Relaxed crystal structures

Ba39TcBi16O16 (I4/mmm), relaxed in r2SCAN+rVV10:
{"group": "I4/mmm", "cell": {"a": 15.184, "c": 20.951}, "sites": [["Tc", "2a", 0, 0, 0], ["Ba", "2b", 0, 0, 0.5], ["Ba", "4c", 0, 0.5, 0], ["Ba", "8h", 0.258, 0.258, 0], ["Ba", "16m", 0.1253, 0.1253, 0.1269], ["Ba", "32o", 0.3756, 0.126, 0.1414], ["Ba", "16m", 0.3758, 0.3758, 0.1439], ["Bi", "8i", 0.253, 0, 0], ["Bi", "8j", 0.251, 0.5, 0], ["Bi", "16n", 0, 0.2455, 0.2459], ["O", "4e", 0, 0, 0.097], ["O", "4e", 0, 0, 0.3774], ["O", "8g", 0, 0.5, 0.1221], ["O", "16m", 0.2496, 0.2496, 0.1205]]}

Ba40ZrBi15O16 (I4/mmm), relaxed in r2SCAN+rVV10:
{"group": "I4/mmm", "cell": {"a": 15.146, "c": 21.37}, "sites": [["Zr", "2a", 0, 0, 0], ["Bi", "2b", 0, 0, 0.5], ["Bi", "4c", 0, 0.5, 0], ["Bi", "8h", 0.2478, 0.2478, 0], ["Bi", "4e", 0, 0, 0.2524], ["Bi", "4d", 0, 0.5, 0.25], ["Bi", "8f", 0.25, 0.25, 0.25], ["Ba", "8i", 0.2566, 0, 0], ["Ba", "8j", 0.2494, 0.5, 0], ["Ba", "16m", 0.1247, 0.1247, 0.1412], ["Ba", "32o", 0.3748, 0.1252, 0.1407], ["Ba", "16m", 0.3751, 0.3751, 0.1396], ["O", "16n", 0, 0.2524, 0.1204], ["O", "16n", 0, 0.2499, 0.3803]]}

Ba40RuBi16O15 (I4mm), relaxed in r2SCAN+rVV10:
{"group": "I4mm", "cell": {"a": 15.217, "c": 21.111}, "sites": [["Ru", "2a", 0, 0, 0.1194], ["Ba", "2a", 0, 0, 1.0057], ["Ba", "2a", 0, 0, 0.5001], ["Ba", "4b", 0, 0.5, -0.0009], ["Ba", "8c", 0.2528, 0.2528, -0.0005], ["Ba", "8c", 0.1322, 0.1322, 0.1385], ["Ba", "8c", 0.1251, 0.1251, 0.8647], ["Ba", "16e", 0.3768, 0.1248, 0.1399], ["Ba", "16e", 0.3751, 0.125, 0.8596], ["Ba", "8c", 0.3756, 0.3756, 0.1416], ["Ba", "8c", 0.3754, 0.3754, 0.8586], ["Bi", "8d", 0.2536, 0, -0.0007], ["Bi", "8d", 0.2495, 0, 0.5], ["Bi", "8d", 0.2497, 0, 0.2489], ["Bi", "8d", 0.2486, 0, 0.7513], ["O", "2a", 0, 0, 0.8887], ["O", "2a", 0, 0, 0.3788], ["O", "2a", 0, 0, 0.6212], ["O", "4b", 0, 0.5, 0.1212], ["O", "4b", 0, 0.5, 0.8786], ["O", "8c", 0.2516, 0.2516, 0.1209], ["O", "8c", 0.2502, 0.2502, 0.8795]]}

Ba38LaMoBi16O16 (I4/mmm), relaxed in r2SCAN+rVV10:
{"group": "I4/mmm", "cell": {"a": 15.17, "c": 20.912}, "sites": [["Mo", "2a", 0, 0, 0], ["La", "2b", 0, 0, 0.5], ["Ba", "4c", 0, 0.5, 0], ["Ba", "8h", 0.2558, 0.2558, 0], ["Ba", "16m", 0.1233, 0.1233, 0.1265], ["Ba", "32o", 0.3749, 0.1254, 0.1419], ["Ba", "16m", 0.3736, 0.3736, 0.1421], ["Bi", "8i", 0.256, 0, 0], ["Bi", "8j", 0.2578, 0.5, 0], ["Bi", "16n", 0, 0.2444, 0.2465], ["O", "4e", 0, 0, 0.1025], ["O", "4e", 0, 0, 0.3914], ["O", "8g", 0, 0.5, 0.1222], ["O", "16m", 0.2517, 0.2517, 0.1207]]}

Ba39TcBi16O16 (I4/mmm), relaxed in r2SCANh:
{"group": "I4/mmm", "cell": {"a": 15.31, "c": 21.159}, "sites": [["Tc", "2a", 0, 0, 0], ["Ba", "2b", 0, 0, 0.5], ["Ba", "4c", 0, 0.5, 0], ["Ba", "8h", 0.2614, 0.2614, 0], ["Ba", "16m", 0.1259, 0.1259, 0.1253], ["Ba", "32o", 0.3754, 0.1257, 0.1419], ["Ba", "16m", 0.376, 0.376, 0.1455], ["Bi", "8i", 0.2531, 0, 0], ["Bi", "8j", 0.2508, 0.5, 0], ["Bi", "16n", 0, 0.2456, 0.246], ["O", "4e", 0, 0, 0.0959], ["O", "4e", 0, 0, 0.3776], ["O", "8g", 0, 0.5, 0.1214], ["O", "16m", 0.2496, 0.2496, 0.1193]]}

Ba39TcBi16O16 (Fmm2), relaxed in r2SCAN+rVV10:
{"group": "Fmm2", "cell": {"a": 21.491, "b": 21.285, "c": 21.166}, "sites": [["Tc", "4a", 0, 0, 0.1488], ["Ba", "4a", 0, 0, 0.6423], ["Ba", "8c", 0, 0.26, 0.1402], ["Ba", "8d", 0.2464, 0, 0.1394], ["Ba", "8b", 0.25, 0.25, 0.1411], ["Ba", "4a", 0, 0, 0.8538], ["Ba", "4a", 0, 0, 0.3592], ["Ba", "8c", 0, 0.2456, 0.8647], ["Ba", "8d", 0.254, 0, 0.8578], ["Ba", "8b", 0.25, 0.25, 0.8563], ["Ba", "16e", 0.1196, 0.1205, 0.1397], ["Ba", "16e", 0.129, 0.1233, 0.6391], ["Ba", "16e", 0.1265, 0.1236, 0.8625], ["Ba", "16e", 0.123, 0.1265, 0.3597], ["Ba", "8c", 0, 0.1108, 0.0034], ["Ba", "8c", 0, 0.3769, 0], ["Ba", "16e", 0.2503, 0.1263, -0.0005], ["Bi", "8d", 0.1317, 0, -0.0077], ["Bi", "8d", 0.3753, 0, 0], ["Bi", "16e", 0.1227, 0.248, 0.0021], ["Bi", "8d", 0.1174, 0, 0.2476], ["Bi", "8d", 0.3723, 0, 0.2492], ["Bi", "16e", 0.123, 0.2507, 0.2495], ["O", "8c", 0, 0.0947, 0.1266], ["O", "8c", 0, 0.3748, 0.1221], ["O", "16e", 0.2495, 0.1241, 0.1204], ["O", "8c", 0, 0.1217, 0.8834], ["O", "8c", 0, 0.3739, 0.8806], ["O", "16e", 0.2516, 0.1258, 0.8785]]}

Ba40NbGeBi14O16 (I4/mmm), relaxed in r2SCAN+rVV10:
{"group": "I4/mmm", "cell": {"a": 15.145, "c": 21.227}, "sites": [["Nb", "2a", 0, 0, 0], ["Ge", "2b", 0, 0, 0.5], ["Bi", "4c", 0, 0.5, 0], ["Bi", "8h", 0.2483, 0.2483, 0], ["Bi", "4e", 0, 0, 0.2493], ["Bi", "4d", 0, 0.5, 0.25], ["Bi", "8f", 0.25, 0.25, 0.25], ["Ba", "8i", 0.2554, 0, 0], ["Ba", "8j", 0.2586, 0.5, 0], ["Ba", "16m", 0.1263, 0.1263, 0.1417], ["Ba", "32o", 0.3758, 0.1256, 0.1397], ["Ba", "16m", 0.3764, 0.3764, 0.1386], ["O", "16n", 0, 0.2492, 0.1201], ["O", "16n", 0, 0.251, 0.3795]]}

Ba40MoCBi15O15 (Cm), relaxed in r2SCAN+rVV10:
{"group": "Im", "cell": {"a": 15.181, "b": 15.204, "c": 21.341, "beta": 90.3}, "sites": [["Mo", "2a", 0.0082, 0, 0.0067], ["Bi", "2a", 0.504, 0, -0.0002], ["Bi", "2a", 0, 0, 0.4999], ["Bi", "2a", 0.4996, 0, 0.4995], ["Bi", "2a", -0.0036, 0, 0.2528], ["Bi", "2a", 0.5001, 0, 0.2501], ["Bi", "2a", 0.0009, 0, 0.7493], ["Bi", "2a", 0.5017, 0, 0.7504], ["Ba", "2a", 0.2604, 0, -0.0004], ["Ba", "2a", 0.7473, 0, 0.001], ["Ba", "2a", 0.2498, 0, 0.4996], ["Ba", "2a", 0.7489, 0, 0.4997], ["C", "2a", 0.2394, 0, 0.1159], ["O", "2a", 0.2498, 0, 0.3796], ["O", "2a", 0.2496, 0, 0.619], ["O", "2a", 0.251, 0, 0.8769], ["O", "2a", 0.7493, 0, 0.1211], ["O", "2a", 0.7489, 0, 0.3799], ["O", "2a", 0.7495, 0, 0.62], ["O", "2a", 0.7528, 0, 0.8814], ["Bi", "4b", 0.2488, 0.2511, -0.0016], ["Bi", "4b", 0.752, 0.2483, 0], ["Bi", "4b", 0.2511, 0.2533, 0.2514], ["Bi", "4b", 0.7499, 0.2499, 0.2502], ["Ba", "4b", 0.0004, 0.257, -0.0001], ["Ba", "4b", 0.5004, 0.2501, -0.0003], ["O", "4b", -0.0047, 0.2552, 0.1193], ["O", "4b", -0.0007, 0.2502, 0.8801], ["O", "4b", 0.5027, 0.2535, 0.1192], ["O", "4b", 0.5011, 0.2498, 0.8799], ["Ba", "4b", 0.1197, 0.1308, 0.145], ["Ba", "4b", 0.376, 0.1296, 0.1415], ["Ba", "4b", 0.6239, 0.125, 0.1403], ["Ba", "4b", 0.8724, 0.1262, 0.1427], ["Ba", "4b", 0.1244, 0.1254, 0.3597], ["Ba", "4b", 0.3743, 0.1246, 0.3593], ["Ba", "4b", 0.6249, 0.1253, 0.3594], ["Ba", "4b", 0.8739, 0.1249, 0.3616], ["Ba", "4b", 0.1255, 0.1244, 0.6396], ["Ba", "4b", 0.3745, 0.1244, 0.6406], ["Ba", "4b", 0.6257, 0.124, 0.6405], ["Ba", "4b", 0.8757, 0.1242, 0.6392], ["Ba", "4b", 0.1285, 0.1254, 0.8585], ["Ba", "4b", 0.3765, 0.1251, 0.8592], ["Ba", "4b", 0.6266, 0.1248, 0.8612], ["Ba", "4b", 0.8769, 0.1253, 0.8589]]}

Ba40MoGeBi14O16 (I4/mmm), relaxed in r2SCAN+rVV10:
{"group": "I4/mmm", "cell": {"a": 15.131, "c": 21.308}, "sites": [["Mo", "2a", 0, 0, 0], ["Ge", "2b", 0, 0, 0.5], ["Bi", "4c", 0, 0.5, 0], ["Bi", "8h", 0.2475, 0.2475, 0], ["Bi", "4e", 0, 0, 0.2508], ["Bi", "4d", 0, 0.5, 0.25], ["Bi", "8f", 0.25, 0.25, 0.25], ["Ba", "8i", 0.2569, 0, 0], ["Ba", "8j", 0.2581, 0.5, 0], ["Ba", "16m", 0.1259, 0.1259, 0.1425], ["Ba", "32o", 0.3756, 0.1257, 0.1399], ["Ba", "16m", 0.3763, 0.3763, 0.1384], ["O", "16n", 0, 0.2492, 0.1198], ["O", "16n", 0, 0.2512, 0.3799]]}
